Relaxed structures from a DFT study of these cases:
- MoCl5 adsorbed on a full inhibitor layer of methanesulfonic acid (bound by MeSO3H + OH* → CH3SO3* + H2O; 3.6 per nm²) on amorphous Al2O3 with 7.2 OH per nm²
- the reaction [CH3O3S]* + MoCl5 → Cl* + [CH3O3S]MoCl4 at a full inhibitor layer of methanesulfonic acid (bound by MeSO3H + OH* → CH3SO3* + H2O; 3.6 per nm²) on amorphous Al2O3 with 7.2 OH per nm²
- the reaction O-H* + MoCl5 → O-MoCl4* + HCl at a full inhibitor layer of methanesulfonic acid (bound by MeSO3H + OH* → CH3SO3* + H2O; 3.6 per nm²) on amorphous Al2O3 with 7.2 OH per nm²
- the reaction MoCl5 → MoCl4* + Cl* at a full inhibitor layer of methanesulfonic acid (bound by MeSO3H + OH* → CH3SO3* + H2O; 3.6 per nm²) on amorphous Al2O3 with 7.2 OH per nm²
- MoCl5 adsorbed on a full inhibitor layer of methanesulfonic acid (bound by MeSO3H + OH* → CH3SO3* + H2O; 3.6 per nm²), less one molecule per cell, on amorphous Al2O3 with 7.2 OH per nm²
- the reaction MoCl5 → MoCl4* + Cl* at a full inhibitor layer of methanesulfonic acid (bound by MeSO3H + OH* → CH3SO3* + H2O; 3.6 per nm²), less one molecule per cell, on amorphous Al2O3 with 7.2 OH per nm²
- the reaction O-H* + MoCl5 → O-MoCl4* + HCl at a full inhibitor layer of methanesulfonic acid (bound by MeSO3H + OH* → CH3SO3* + H2O; 3.6 per nm²), less one molecule per cell, on amorphous Al2O3 with 7.2 OH per nm²
- the reaction [CH3O3S]* + MoCl5 → Cl* + [CH3O3S]MoCl4 at a full inhibitor layer of methanesulfonic acid (bound by MeSO3H + OH* → CH3SO3* + H2O; 3.6 per nm²), less one molecule per cell, on amorphous Al2O3 with 7.2 OH per nm²

They can include metastable forms and reference structures, such as a clean host or a free molecule. Learned potentials proposed many of the starting structures, and made any amorphous part.

A slab (Al36C4Cl5H22MoO69S4, net moment 1 μB), relaxed in r2SCAN+rVV10 with the first 52 atoms held:
141
Lattice="10.3634 0 0 -0.0736 10.699 0 0 0 30" pbc="T T F"
H 0.559 4.656 6
H 9.607 0.713 6.199
H 5.632 10.403 6.731
O 0.467 5.129 6.829
O 9.748 10.666 6.761
H 9.216 6.821 7.071
O 5.081 10.394 7.52
H 5.85 3.325 7.611
H 1.074 0.032 7.696
O 8.667 6.339 7.703
O 9.895 2.857 7.856
O 7.309 9.059 7.923
O 7.394 1.112 8.008
O 5.21 2.731 8.013
O 2.407 3.369 8.13
Al 9.449 4.684 8.081
Al 1.776 5.05 8.104
O 2.843 6.349 8.106
Al 8.641 10.293 8.097
O 1.708 0.529 8.281
Al 1.059 2.227 8.485
Al 5.694 1.061 8.626
O 7.882 4.029 8.639
O 9.609 8.793 8.656
Al 8.473 2.212 8.85
Al 5.698 9.097 8.78
Al 8.071 7.672 8.858
O 3.776 9.044 9.201
Al 3.864 3.176 9.336
O 0.419 4.942 9.326
O 9.387 0.712 9.424
Al 3.141 7.388 9.432
O 4.031 1.361 9.509
O 6.329 7.542 9.528
Al 2.936 10.63 9.5
O 5.972 10.427 9.972
Al 6.879 4.149 10.114
O 0.801 2.328 10.245
O 5.134 4.168 10.174
Al 10.305 8.272 10.16
O 1.593 7.613 10.329
O 9.011 7.104 10.36
O 7.605 2.534 10.503
O 2.728 4.054 10.619
Al 0.226 0.58 10.739
O 4.096 6.629 10.674
Al 0.954 4.024 10.781
O 1.936 10.629 10.955
O 7.274 5.504 11.122
Al 5.875 6.843 11.183
O 9.971 9.604 11.252
Al 4.009 4.947 11.604
Al 5.906 10.1 11.646
Al 8.887 5.926 11.702
O 10.046 4.55 11.926
Al 8.054 1.853 12.081
Al 2.009 7.26 12.07
O 9.742 1.281 12.208
O 6.4 8.442 12.198
O 2.454 5.617 12.549
O 6.883 0.604 12.561
O 5.216 6.001 12.641
O 4.426 10.532 12.573
O 4.508 3.609 12.748
O 0.34 7.473 12.694
Al 2.573 10.44 12.685
Al 10.115 9.156 12.915
O 2.795 8.527 13.105
O 7.694 3.184 13.16
O 2.335 1.471 13.315
O 8.624 5.991 13.477
O 0.938 10.244 13.537
Al 0.393 1.246 13.732
Al 6.068 3.466 13.736
Al 3.592 2.546 13.798
Al 9.54 4.365 13.825
Al 7.093 8.425 13.9
Al 5.572 0.385 13.964
O 8.84 8.633 13.976
O 0.032 2.877 14.315
Al 2.189 5.248 14.259
O 5.212 2.022 14.415
Al 5.107 6.146 14.363
Al 9.901 7.002 14.428
O 0.519 5.474 14.536
O 6.661 9.966 14.739
Al 2.648 8.062 14.833
O 2.822 3.725 14.876
O 5.992 4.732 14.934
O 3.395 6.459 14.851
O 6.41 7.179 14.907
O 9.477 0.745 14.982
O 4.009 10.56 15.103
O 0.933 7.977 15.259
O 8.573 4.176 15.425
Al 9.142 2.5 15.641
Al 7.489 5.604 15.593
Al 8.007 10.671 15.66
H 2.411 3.479 15.767
O 8.869 6.775 15.902
H 0.688 8.535 16.039
O 7.572 1.614 16.15
O 3.307 8.722 16.368
S 3.937 10.082 16.521
H 6.845 1.954 16.702
H 1.933 0.421 16.758
H 9.04 7.035 16.822
O 8.262 9.652 17.091
O 10.002 2.4 17.212
O 1.917 3.253 17.187
O 5.173 10.063 17.226
C 2.848 0.377 17.343
H 10.303 5.186 17.263
O 0.319 9.534 17.295
O 7.044 5.645 17.392
H 3.3 1.358 17.473
Cl 5.161 2.855 17.613
O 4.633 6.035 17.566
S 0.709 3.117 17.998
S 9.431 9.262 17.98
H 6.329 8.299 18.053
C 0.101 4.747 18.248
S 5.888 6.024 18.255
H 2.578 10.62 18.311
O 9.258 7.891 18.404
H 9.532 4.699 18.806
H 0.863 5.294 18.799
C 6.228 7.617 18.894
H 9.583 0.645 19.042
O 0.887 2.436 19.247
C 9.31 10.324 19.366
Cl 7.699 2.756 19.547
O 5.96 5.178 19.483
H 7.143 7.565 19.476
H 5.376 7.897 19.51
H 8.307 10.232 19.779
Mo 5.464 3.183 19.962
Cl 3.368 4.005 20.144
H 10.059 10.004 20.088
Cl 4.864 1.041 20.439
Cl 6.006 3.688 22.131

A slab (Al36C4Cl5H22MoO69S4, net moment 1 μB), relaxed in r2SCAN+rVV10 with the first 52 atoms held:
141
Lattice="10.3634 0 0 -0.0736 10.699 0 0 0 30" pbc="T T F"
H 0.559 4.656 6
H 9.607 0.713 6.199
H 5.632 10.403 6.731
O 0.467 5.129 6.829
O 9.748 10.666 6.761
H 9.216 6.821 7.071
O 5.081 10.394 7.52
H 5.85 3.325 7.611
H 1.074 0.032 7.696
O 8.667 6.339 7.703
O 9.895 2.857 7.856
O 7.309 9.059 7.923
O 7.394 1.112 8.008
O 5.21 2.731 8.013
O 2.407 3.369 8.13
Al 9.449 4.684 8.081
Al 1.776 5.05 8.104
O 2.843 6.349 8.106
Al 8.641 10.293 8.097
O 1.708 0.529 8.281
Al 1.059 2.227 8.485
Al 5.694 1.061 8.626
O 7.882 4.029 8.639
O 9.609 8.793 8.656
Al 8.473 2.212 8.85
Al 5.698 9.097 8.78
Al 8.071 7.672 8.858
O 3.776 9.044 9.201
Al 3.864 3.176 9.336
O 0.419 4.942 9.326
O 9.387 0.712 9.424
Al 3.141 7.388 9.432
O 4.031 1.361 9.509
O 6.329 7.542 9.528
Al 2.936 10.63 9.5
O 5.972 10.427 9.972
Al 6.879 4.149 10.114
O 0.801 2.328 10.245
O 5.134 4.168 10.174
Al 10.305 8.272 10.16
O 1.593 7.613 10.329
O 9.011 7.104 10.36
O 7.605 2.534 10.503
O 2.728 4.054 10.619
Al 0.226 0.58 10.739
O 4.096 6.629 10.674
Al 0.954 4.024 10.781
O 1.936 10.629 10.955
O 7.274 5.504 11.122
Al 5.875 6.843 11.183
O 9.971 9.604 11.252
Al 4.009 4.947 11.604
Al 5.9 10.097 11.645
Al 8.887 5.932 11.713
O 10.052 4.555 11.929
Al 8.052 1.847 12.08
Al 2.003 7.257 12.074
O 9.74 1.279 12.21
O 6.4 8.445 12.21
O 6.874 0.603 12.555
O 2.472 5.624 12.57
O 5.212 5.998 12.622
O 4.423 10.526 12.578
O 4.501 3.597 12.744
O 0.331 7.456 12.684
Al 2.57 10.433 12.688
Al 10.113 9.138 12.913
O 2.786 8.52 13.12
O 7.681 3.174 13.153
O 2.341 1.452 13.341
O 8.62 5.975 13.492
O 0.93 10.233 13.535
Al 0.386 1.233 13.741
Al 6.059 3.448 13.728
Al 3.587 2.544 13.805
Al 9.562 4.361 13.824
Al 7.101 8.448 13.92
Al 5.584 0.377 13.968
O 8.848 8.607 13.978
O 0.062 2.877 14.309
Al 2.195 5.261 14.278
Al 5.115 6.171 14.326
O 5.198 2.009 14.43
O 0.524 5.483 14.543
Al 9.88 6.998 14.457
O 6.708 10.001 14.752
O 2.832 3.733 14.886
O 5.984 4.747 14.885
O 3.411 6.477 14.897
O 6.398 7.196 14.902
Al 2.626 8.085 14.856
O 9.474 0.76 15.001
O 4.088 10.453 15.114
O 0.91 7.974 15.27
O 8.591 4.162 15.406
Al 7.491 5.575 15.57
Al 8.079 0.02 15.729
Al 9.187 2.508 15.659
H 2.407 3.514 15.779
O 8.834 6.752 15.934
H 0.677 8.575 16.03
O 7.592 1.672 16.195
O 3.177 8.769 16.435
S 4.022 10.013 16.55
H 6.873 2.095 16.697
H 8.983 7.087 16.839
H 2.19 0.634 16.916
O 10.098 2.412 17.207
O 1.897 3.549 17.21
O 8.317 9.729 17.156
O 5.267 9.797 17.2
O 5.633 3.322 17.299
O 6.924 5.427 17.334
O 0.383 9.614 17.25
C 3.156 0.515 17.404
H 3.743 1.437 17.407
H 4.147 5.741 17.409
H 10.047 5.185 17.564
S 0.747 3.167 18.039
S 9.522 9.303 17.979
S 6.005 4.494 18.055
O 9.36 7.913 18.34
H 3.018 0.17 18.428
C 4.574 5.46 18.372
C 10.298 4.66 18.484
H 3.877 4.844 18.938
H 4.884 6.338 18.936
H 9.656 0.637 19.141
H 9.404 4.41 19.055
H 0.622 5.245 19.093
O 1.075 2.395 19.198
O 6.656 4.193 19.346
Cl 6.482 1.163 19.414
C 9.483 10.289 19.422
H 8.541 10.107 19.935
H -0.034 9.982 20.035
Cl 4.027 2.814 20.531
Mo 6.308 2.816 21.035
Cl 8.621 2.777 21.191
Cl 6.105 4.789 22.153
Cl 6.042 1.51 22.835

A slab (Al36C4H22O69S4), relaxed in r2SCAN+rVV10 with the first 52 atoms held:
135
Lattice="10.3634 0 0 -0.0736 10.699 0 0 0 27.5" pbc="T T F"
H 0.559 4.656 6
H 9.607 0.713 6.199
H 5.632 10.403 6.731
O 0.467 5.129 6.829
O 9.748 10.666 6.761
H 9.216 6.821 7.071
O 5.081 10.394 7.52
H 5.85 3.325 7.611
H 1.074 0.032 7.696
O 8.667 6.339 7.703
O 9.895 2.857 7.856
O 7.309 9.059 7.923
O 7.394 1.112 8.008
O 5.21 2.731 8.013
O 2.407 3.369 8.13
Al 9.449 4.684 8.081
Al 1.776 5.05 8.104
O 2.843 6.349 8.106
Al 8.641 10.293 8.097
O 1.708 0.529 8.281
Al 1.059 2.227 8.485
Al 5.694 1.061 8.626
O 7.882 4.029 8.639
O 9.609 8.793 8.656
Al 8.473 2.212 8.85
Al 5.698 9.097 8.78
Al 8.071 7.672 8.858
O 3.776 9.044 9.201
Al 3.864 3.176 9.336
O 0.419 4.942 9.326
O 9.387 0.712 9.424
Al 3.141 7.388 9.432
O 4.031 1.361 9.509
O 6.329 7.542 9.528
Al 2.936 10.63 9.5
O 5.972 10.427 9.972
Al 6.879 4.149 10.114
O 0.801 2.328 10.245
O 5.134 4.168 10.174
Al 10.305 8.272 10.16
O 1.593 7.613 10.329
O 9.011 7.104 10.36
O 7.605 2.534 10.503
O 2.728 4.054 10.619
Al 0.226 0.58 10.739
O 4.096 6.629 10.674
Al 0.954 4.024 10.781
O 1.936 10.629 10.955
O 7.274 5.504 11.122
Al 5.875 6.843 11.183
O 9.971 9.604 11.252
Al 4.009 4.947 11.604
Al 5.902 10.093 11.642
Al 8.888 5.929 11.709
O 10.052 4.551 11.93
Al 8.056 1.844 12.076
Al 2.007 7.26 12.072
O 9.744 1.28 12.215
O 6.4 8.444 12.207
O 6.877 0.602 12.551
O 2.457 5.618 12.554
O 5.206 5.999 12.635
O 4.422 10.532 12.564
O 4.512 3.586 12.727
O 0.339 7.465 12.695
Al 2.569 10.434 12.684
Al 10.113 9.145 12.914
O 2.781 8.536 13.109
O 7.693 3.164 13.156
O 2.342 1.454 13.34
O 8.631 5.984 13.485
O 0.927 10.241 13.541
Al 0.391 1.242 13.743
Al 6.065 3.441 13.714
Al 3.59 2.549 13.794
Al 9.563 4.367 13.824
Al 7.095 8.436 13.919
Al 5.577 0.377 13.952
O 8.844 8.615 13.978
O 0.066 2.882 14.323
Al 2.197 5.273 14.268
O 5.197 2.005 14.429
Al 5.106 6.151 14.357
Al 9.88 7.006 14.451
O 0.526 5.49 14.554
O 6.697 10 14.741
Al 2.629 8.092 14.846
O 2.841 3.747 14.867
O 6.003 4.725 14.878
O 3.394 6.496 14.852
O 6.402 7.184 14.904
O 9.482 0.77 15.017
O 4.086 10.428 15.09
O 0.91 7.99 15.276
O 8.599 4.175 15.404
Al 7.484 5.577 15.591
Al 8.064 0.034 15.699
Al 9.178 2.52 15.663
H 2.459 3.509 15.77
O 8.84 6.759 15.937
H 0.676 8.569 16.042
O 7.59 1.678 16.207
O 3.194 8.756 16.435
S 4.002 10.02 16.532
H 6.888 2.142 16.71
H 2.149 0.628 16.772
H 8.964 7.087 16.842
H 0.05 5.249 17.095
O 8.281 9.693 17.098
O 1.972 3.233 17.195
O 5.236 9.878 17.226
C 3.081 0.515 17.32
H 3.654 1.443 17.343
O 10.021 2.475 17.267
O 4.484 5.271 17.316
O 6.925 5.412 17.334
O 0.343 9.599 17.33
O 5.831 3.231 17.607
S 5.693 4.667 17.813
S 0.754 3.216 17.999
S 9.443 9.318 17.994
C 0.194 4.879 18.109
H 2.876 0.17 18.332
O 9.262 7.955 18.433
H 0.966 5.447 18.626
H 9.618 4.906 18.658
H 9.518 0.725 19.02
O 0.909 2.653 19.31
C 9.299 10.402 19.368
C 5.759 4.94 19.556
H 5.704 6.011 19.734
H 8.312 10.26 19.802
H 6.686 4.526 19.948
H 4.899 4.432 19.988
H 10.079 10.132 20.078

A slab (Al36C4Cl5H22MoO69S4, net moment 1 μB), relaxed in r2SCAN+rVV10 with the first 52 atoms held:
141
Lattice="10.3634 0 0 -0.0736 10.699 0 0 0 30" pbc="T T F"
H 0.559 4.656 6
H 9.607 0.713 6.199
H 5.632 10.403 6.731
O 0.467 5.129 6.829
O 9.748 10.666 6.761
H 9.216 6.821 7.071
O 5.081 10.394 7.52
H 5.85 3.325 7.611
H 1.074 0.032 7.696
O 8.667 6.339 7.703
O 9.895 2.857 7.856
O 7.309 9.059 7.923
O 7.394 1.112 8.008
O 5.21 2.731 8.013
O 2.407 3.369 8.13
Al 9.449 4.684 8.081
Al 1.776 5.05 8.104
O 2.843 6.349 8.106
Al 8.641 10.293 8.097
O 1.708 0.529 8.281
Al 1.059 2.227 8.485
Al 5.694 1.061 8.626
O 7.882 4.029 8.639
O 9.609 8.793 8.656
Al 8.473 2.212 8.85
Al 5.698 9.097 8.78
Al 8.071 7.672 8.858
O 3.776 9.044 9.201
Al 3.864 3.176 9.336
O 0.419 4.942 9.326
O 9.387 0.712 9.424
Al 3.141 7.388 9.432
O 4.031 1.361 9.509
O 6.329 7.542 9.528
Al 2.936 10.63 9.5
O 5.972 10.427 9.972
Al 6.879 4.149 10.114
O 0.801 2.328 10.245
O 5.134 4.168 10.174
Al 10.305 8.272 10.16
O 1.593 7.613 10.329
O 9.011 7.104 10.36
O 7.605 2.534 10.503
O 2.728 4.054 10.619
Al 0.226 0.58 10.739
O 4.096 6.629 10.674
Al 0.954 4.024 10.781
O 1.936 10.629 10.955
O 7.274 5.504 11.122
Al 5.875 6.843 11.183
O 9.971 9.604 11.252
Al 4.009 4.947 11.604
Al 5.919 10.106 11.644
Al 8.886 5.933 11.69
O 10.028 4.545 11.89
Al 8.085 1.85 12.066
Al 2.008 7.214 12.093
O 9.764 1.274 12.227
O 6.426 8.457 12.198
O 6.907 0.615 12.542
O 2.476 5.583 12.636
O 5.2 6.014 12.624
O 4.451 10.53 12.587
O 4.579 3.558 12.662
O 0.336 7.463 12.688
Al 2.595 10.423 12.69
Al 10.135 9.137 12.918
O 7.775 3.201 13.138
O 2.778 8.513 13.129
O 2.384 1.465 13.333
O 8.602 5.989 13.446
O 0.939 10.252 13.547
Al 0.458 1.271 13.722
Al 6.12 3.468 13.657
Al 3.672 2.538 13.762
Al 9.502 4.341 13.754
Al 7.106 8.448 13.905
Al 5.639 0.385 13.978
O 8.867 8.626 14.018
O 0.148 2.926 14.248
Al 5.116 6.193 14.335
O 5.289 2.031 14.394
Al 2.164 5.212 14.403
Al 9.853 6.957 14.439
O 0.47 5.459 14.476
O 6.802 10.038 14.748
O 6.045 4.765 14.799
O 3.023 3.73 14.919
O 3.407 6.464 14.929
O 6.34 7.275 14.915
Al 2.616 8.058 14.864
O 9.57 0.869 15.118
O 4.163 10.488 15.105
O 0.893 7.925 15.279
O 8.624 4.134 15.429
Al 9.48 2.625 15.738
Al 7.451 5.468 15.691
Al 8.15 10.637 15.718
H 3.52 3.835 15.776
O 8.789 6.697 15.972
H 0.716 8.244 16.193
H 8.484 7.496 16.418
O 3.133 8.844 16.391
S 4.032 10.046 16.535
H 2.253 0.757 16.803
Cl 7.464 1.655 16.867
O 4.742 3.844 17.009
O 1.577 4.748 16.984
O 8.563 9.435 16.975
O 0.189 2.715 17.147
O 5.252 9.773 17.209
C 3.183 0.591 17.348
O 6.637 5.416 17.303
H 3.804 1.491 17.371
O 0.478 9 17.712
S 0.96 3.819 17.907
S 5.586 4.525 17.986
H 9.41 5.173 18.029
H 4.185 6.418 18.111
S 9.499 9.253 18.17
H 2.99 0.245 18.362
H 10.008 0.834 18.475
O 1.821 3.162 18.847
C 10.052 4.689 18.763
C 4.557 5.681 18.821
O 6.231 3.682 18.949
O 8.925 8.184 18.98
C 9.556 0.048 19.081
H 3.735 5.101 19.239
H 7.524 8.184 19.301
H 8.531 0.293 19.356
H 9.488 3.988 19.375
H 0.176 5.439 19.384
O 6.506 8.217 19.539
H 5.137 6.155 19.607
Cl 3.446 8.878 19.992
H 10.081 10.558 19.973
Cl 5.482 0.685 20.172
Mo 5.641 9.187 20.735
Cl 7.506 9.836 21.94
Cl 5.015 8.002 22.573

A slab (Al36C4Cl5H22MoO69S4, net moment 1 μB), relaxed in r2SCAN+rVV10 with the first 52 atoms held:
141
Lattice="10.3634 0 0 -0.0736 10.699 0 0 0 30" pbc="T T F"
H 0.559 4.656 6
H 9.607 0.713 6.199
H 5.632 10.403 6.731
O 0.467 5.129 6.829
O 9.748 10.666 6.761
H 9.216 6.821 7.071
O 5.081 10.394 7.52
H 5.85 3.325 7.611
H 1.074 0.032 7.696
O 8.667 6.339 7.703
O 9.895 2.857 7.856
O 7.309 9.059 7.923
O 7.394 1.112 8.008
O 5.21 2.731 8.013
O 2.407 3.369 8.13
Al 9.449 4.684 8.081
Al 1.776 5.05 8.104
O 2.843 6.349 8.106
Al 8.641 10.293 8.097
O 1.708 0.529 8.281
Al 1.059 2.227 8.485
Al 5.694 1.061 8.626
O 7.882 4.029 8.639
O 9.609 8.793 8.656
Al 8.473 2.212 8.85
Al 5.698 9.097 8.78
Al 8.071 7.672 8.858
O 3.776 9.044 9.201
Al 3.864 3.176 9.336
O 0.419 4.942 9.326
O 9.387 0.712 9.424
Al 3.141 7.388 9.432
O 4.031 1.361 9.509
O 6.329 7.542 9.528
Al 2.936 10.63 9.5
O 5.972 10.427 9.972
Al 6.879 4.149 10.114
O 0.801 2.328 10.245
O 5.134 4.168 10.174
Al 10.305 8.272 10.16
O 1.593 7.613 10.329
O 9.011 7.104 10.36
O 7.605 2.534 10.503
O 2.728 4.054 10.619
Al 0.226 0.58 10.739
O 4.096 6.629 10.674
Al 0.954 4.024 10.781
O 1.936 10.629 10.955
O 7.274 5.504 11.122
Al 5.875 6.843 11.183
O 9.971 9.604 11.252
Al 4.009 4.947 11.604
Al 5.919 10.101 11.641
Al 8.884 5.926 11.693
O 10.03 4.539 11.904
Al 8.078 1.84 12.065
Al 2.016 7.259 12.065
O 9.761 1.276 12.216
O 6.424 8.447 12.184
O 2.411 5.592 12.505
O 6.909 0.599 12.551
O 4.448 10.538 12.564
O 4.547 3.567 12.684
O 5.175 6.029 12.689
O 0.342 7.474 12.701
Al 2.592 10.441 12.671
Al 10.125 9.152 12.918
O 7.76 3.173 13.145
O 2.755 8.58 13.067
O 2.374 1.461 13.334
O 8.623 5.983 13.462
O 0.931 10.259 13.549
Al 0.443 1.263 13.711
Al 6.104 3.442 13.659
Al 3.634 2.556 13.78
Al 9.542 4.341 13.769
Al 7.094 8.405 13.882
Al 5.607 0.37 13.966
O 8.849 8.642 14.006
Al 2.166 5.286 14.23
O 0.139 2.901 14.269
O 5.242 2.01 14.397
Al 9.883 6.982 14.425
O 0.495 5.469 14.517
Al 5.079 6.136 14.495
O 3.305 6.564 14.73
O 6.743 9.981 14.73
O 2.912 3.792 14.836
O 6.093 4.704 14.816
Al 2.579 8.147 14.809
O 6.453 7.174 14.91
O 9.504 0.835 15.052
O 4.132 10.426 15.078
O 0.868 8 15.256
O 8.663 4.149 15.412
Al 7.523 5.538 15.574
Al 9.387 2.575 15.694
Al 8.111 10.584 15.666
H 2.631 3.667 15.793
O 8.887 6.72 15.964
H 0.692 8.295 16.175
H 8.544 7.503 16.408
O 3.084 8.839 16.4
S 4.007 10.019 16.524
O 4.636 5.89 16.654
H 2.253 0.756 16.762
Cl 7.396 1.633 16.779
O 8.521 9.432 16.974
O 0.04 2.516 17.159
O 2.021 3.935 17.211
O 5.226 9.744 17.199
C 3.182 0.599 17.31
H 3.816 1.491 17.314
O 6.909 5.402 17.31
O 5.184 3.658 17.546
H 9.973 5.296 17.541
S 5.445 5.07 17.564
O 0.42 8.984 17.751
S 0.929 3.413 18.021
S 9.437 9.258 18.179
H 2.985 0.28 18.334
H 9.917 0.834 18.504
C 10.273 4.779 18.452
H 9.403 4.405 18.989
O 8.848 8.183 18.991
C 9.469 0.041 19.099
H 0.502 5.432 19.091
O 1.303 2.677 19.191
C 5.134 5.673 19.181
H 5.255 6.752 19.184
H 8.438 0.273 19.361
H 4.108 5.398 19.42
H 7.604 8.372 19.445
O 6.597 8.549 19.814
H 5.825 5.189 19.869
Cl 5.4 0.985 20.036
H 9.988 10.556 19.996
Cl 3.5 9.074 20.11
Mo 5.657 9.576 20.872
Cl 7.409 10.493 22.08
Cl 5.041 8.539 22.804

A slab (Al36C4H22O69S4), relaxed in r2SCAN+rVV10 with the first 52 atoms held:
135
Lattice="10.3634 0 0 -0.0736 10.699 0 0 0 27.5" pbc="T T F"
H 0.559 4.656 6
H 9.607 0.713 6.199
H 5.632 10.403 6.731
O 0.467 5.129 6.829
O 9.748 10.666 6.761
H 9.216 6.821 7.071
O 5.081 10.394 7.52
H 5.85 3.325 7.611
H 1.074 0.032 7.696
O 8.667 6.339 7.703
O 9.895 2.857 7.856
O 7.309 9.059 7.923
O 7.394 1.112 8.008
O 5.21 2.731 8.013
O 2.407 3.369 8.13
Al 9.449 4.684 8.081
Al 1.776 5.05 8.104
O 2.843 6.349 8.106
Al 8.641 10.293 8.097
O 1.708 0.529 8.281
Al 1.059 2.227 8.485
Al 5.694 1.061 8.626
O 7.882 4.029 8.639
O 9.609 8.793 8.656
Al 8.473 2.212 8.85
Al 5.698 9.097 8.78
Al 8.071 7.672 8.858
O 3.776 9.044 9.201
Al 3.864 3.176 9.336
O 0.419 4.942 9.326
O 9.387 0.712 9.424
Al 3.141 7.388 9.432
O 4.031 1.361 9.509
O 6.329 7.542 9.528
Al 2.936 10.63 9.5
O 5.972 10.427 9.972
Al 6.879 4.149 10.114
O 0.801 2.328 10.245
O 5.134 4.168 10.174
Al 10.305 8.272 10.16
O 1.593 7.613 10.329
O 9.011 7.104 10.36
O 7.605 2.534 10.503
O 2.728 4.054 10.619
Al 0.226 0.58 10.739
O 4.096 6.629 10.674
Al 0.954 4.024 10.781
O 1.936 10.629 10.955
O 7.274 5.504 11.122
Al 5.875 6.843 11.183
O 9.971 9.604 11.252
Al 4.009 4.947 11.604
Al 8.884 5.934 11.691
Al 5.913 10.119 11.65
O 10.018 4.536 11.895
Al 8.07 1.847 12.069
Al 1.991 7.251 12.065
O 9.76 1.298 12.194
O 6.423 8.448 12.157
O 2.393 5.586 12.486
O 6.914 0.606 12.555
O 4.456 10.525 12.615
O 4.546 3.562 12.685
O 5.173 6.02 12.699
O 0.291 7.465 12.682
Al 2.593 10.44 12.687
Al 10.13 9.148 12.917
O 7.777 3.232 13.099
O 2.721 8.573 13.076
O 2.373 1.461 13.3
O 8.628 6.007 13.464
Al 6.118 3.478 13.646
O 0.89 10.282 13.591
Al 0.421 1.286 13.671
Al 9.5 4.318 13.732
Al 3.668 2.514 13.776
Al 7.048 8.409 13.857
Al 5.648 0.365 14.022
O 8.818 8.805 14.051
Al 2.173 5.218 14.203
O 0.189 2.909 14.271
O 5.309 2.029 14.393
Al 9.939 6.913 14.448
O 0.503 5.401 14.479
Al 5.077 6.124 14.536
O 3.291 6.495 14.723
O 6.723 9.938 14.749
O 2.914 3.733 14.836
Al 2.575 8.077 14.812
O 6.078 4.691 14.853
O 6.474 7.151 14.863
O 9.205 0.975 14.952
O 4.046 10.62 15.141
O 0.881 7.941 15.22
O 8.613 4.103 15.389
Al 8.434 10.144 15.472
Al 9.428 2.595 15.64
Al 7.523 5.572 15.561
H 2.516 3.547 15.734
O 8.902 6.718 15.894
H 0.459 8.587 15.898
O 3.176 8.793 16.327
O 9.913 9.553 16.488
S 3.841 10.128 16.542
H 1.795 0.452 16.635
O 4.743 6.105 16.642
H 8.934 7.187 16.765
O 1.79 3.677 17.128
O 7.856 10.137 17.225
C 2.689 0.452 17.26
O 10.075 2.422 17.265
O 7.002 5.508 17.297
H 3.114 1.448 17.38
O 4.992 10.07 17.365
H 9.903 5.222 17.622
S 5.581 5.701 17.788
S 9.075 9.477 17.884
S 0.741 3.258 18.048
O 8.934 8.048 18.143
H 2.446 0.041 18.239
H 6.059 7.95 18.278
O 5.11 4.564 18.515
C 10.222 4.701 18.523
C 5.696 7.097 18.846
H 9.696 0.663 19.086
H 9.365 4.402 19.123
H 0.543 5.316 19.106
O 1.153 2.515 19.195
H 4.703 7.297 19.243
C 9.549 10.29 19.175
H 6.386 6.867 19.655
H 10.196 9.741 19.844
H 7.705 9.728 20.215
O 6.902 9.387 20.647
H 6.476 10.172 21
